Tetragonal Ba2AuTlO4 from first principles

Ba2AuTlO4 was modelled from Ba2AuInO4 (P4/mmm; itself a constructed crystal) by replacing In by Tl.

How was it computed?
Structure relaxed by r2SCAN in the program VASP. Relaxed separately: PBEsol (Quantum ESPRESSO) and the machine-learned potential MACE-MPA-0.

Computing times, on virtual CPUs of a shared Intel Xeon server
Method | k-points | One run
r2SCAN (VASP) | 9×9×5 | not given
r2SCAN (GPAW) | 9×9×5 | 2.9 min on 8 CPUs
PBEsol (Quantum ESPRESSO) | 9×9×5 | not given
LAK (VASP) | 9×9×5 | not given
HSE06 (VASP) | 8×8×6 | not given
MACE-MPA-0 | n/a | under 1 s on 1 CPU
One run is the wall time to compute the 8-atom cell from scratch, at fixed geometry with those k-points, plus any analysis of its bands, orbitals and charges, which differs between methods. HSE06 (VASP) takes its exact exchange from every second k-point along each axis.

A machine-learned potential finds that this structure, once disturbed, distorts and gains at least 32 meV per atom. The density of states is a broadened average over interpolated bands, and can be 20% or more from the value at the Fermi level itself.

Where are the atoms?
The crystal is tetragonal (P4/mmm). Its primitive cell in POSCAR format:
Ba2AuTlO4
1.0
4.241 0 0
0 4.241 0
0 0 8.7673
O Tl Ba Au
4 1 2 1
Direct
0 0.5 0.5
0.5 0 0.5
0.5 0.5 0.2285
0.5 0.5 0.7715
0.5 0.5 0.5
0 0 0.2758
0 0 0.7242
0.5 0.5 0

What does the calculation predict?
Formation energy (eV/atom): r2SCAN gives −1.750, PBEsol gives −1.547, MACE-MPA-0 gives −1.647
Volume per atom (Å³): r2SCAN gives 19.71, PBEsol gives 19.42, MACE-MPA-0 gives 20.39
Density of states at E_F (states/eV per atom): r2SCAN gives 0.03, PBEsol gives 0.04

It has no band gap in r2SCAN.

What is known of its stability?
At 0 K, MACE-MPA-0 finds it unstable, with imaginary vibration at the zone centre (down to 64i cm⁻¹).